Relaxed crystal structures

Lu2Se (P63/mmc), relaxed in PBEsol:
{"group": "P6_3/mmc", "cell": {"a": 3.64, "c": 12.936}, "sites": [["Lu", "4f", "1/3", "2/3", 0.1034], ["Se", "2b", 0, 0, 0.25]]}

Hf2S (P-3m1), relaxed in r2SCAN:
{"group": "P-3m1", "cell": {"a": 3.429, "c": 5.688}, "sites": [["Hf", "2d", "1/3", "2/3", 0.294], ["S", "1a", 0, 0, 0]]}

Hf2Se (P-3m1), relaxed in r2SCAN:
{"group": "P-3m1", "cell": {"a": 3.475, "c": 6.018}, "sites": [["Hf", "2d", "1/3", "2/3", 0.3117], ["Se", "1a", 0, 0, 0]]}
